Relaxed crystal structures

W3Si (Pm-3n), relaxed in PBE:
{"group": "Pm-3n", "cell": {"a": 4.943}, "sites": [["W", "6c", 0.25, 0, 0.5], ["Si", "2a", 0, 0, 0]]}

ReMn3 (Pm-3n), relaxed in PBE:
{"group": "Pm-3n", "cell": {"a": 4.637}, "sites": [["Mn", "6c", 0.25, 0, 0.5], ["Re", "2a", 0, 0, 0]]}

ReMn3 (Pm-3n), no spin, relaxed in PBE:
{"group": "Pm-3n", "cell": {"a": 4.582}, "sites": [["Mn", "6c", 0.25, 0, 0.5], ["Re", "2a", 0, 0, 0]]}

Re3Al (Pm-3n), relaxed in PBE:
{"group": "Pm-3n", "cell": {"a": 4.912}, "sites": [["Re", "6c", 0.25, 0, 0.5], ["Al", "2a", 0, 0, 0]]}

Re (Pm-3n), no spin, relaxed in PBE:
{"group": "Pm-3n", "cell": {"a": 4.952}, "sites": [["Re", "6c", 0.25, 0, 0.5], ["Re", "2a", 0, 0, 0]]}

W3Cr (Pm-3n), relaxed in PBE:
{"group": "Pm-3n", "cell": {"a": 4.959}, "sites": [["W", "6c", 0.25, 0, 0.5], ["Cr", "2a", 0, 0, 0]]}

Cr3Ir (Pm-3n), relaxed in PBE:
{"group": "Pm-3n", "cell": {"a": 4.67}, "sites": [["Cr", "6c", 0.25, 0, 0.5], ["Ir", "2a", 0, 0, 0]]}

Cr3Ir (Pm-3n), no spin, relaxed in PBE:
{"group": "Pm-3n", "cell": {"a": 4.644}, "sites": [["Cr", "6c", 0.25, 0, 0.5], ["Ir", "2a", 0, 0, 0]]}
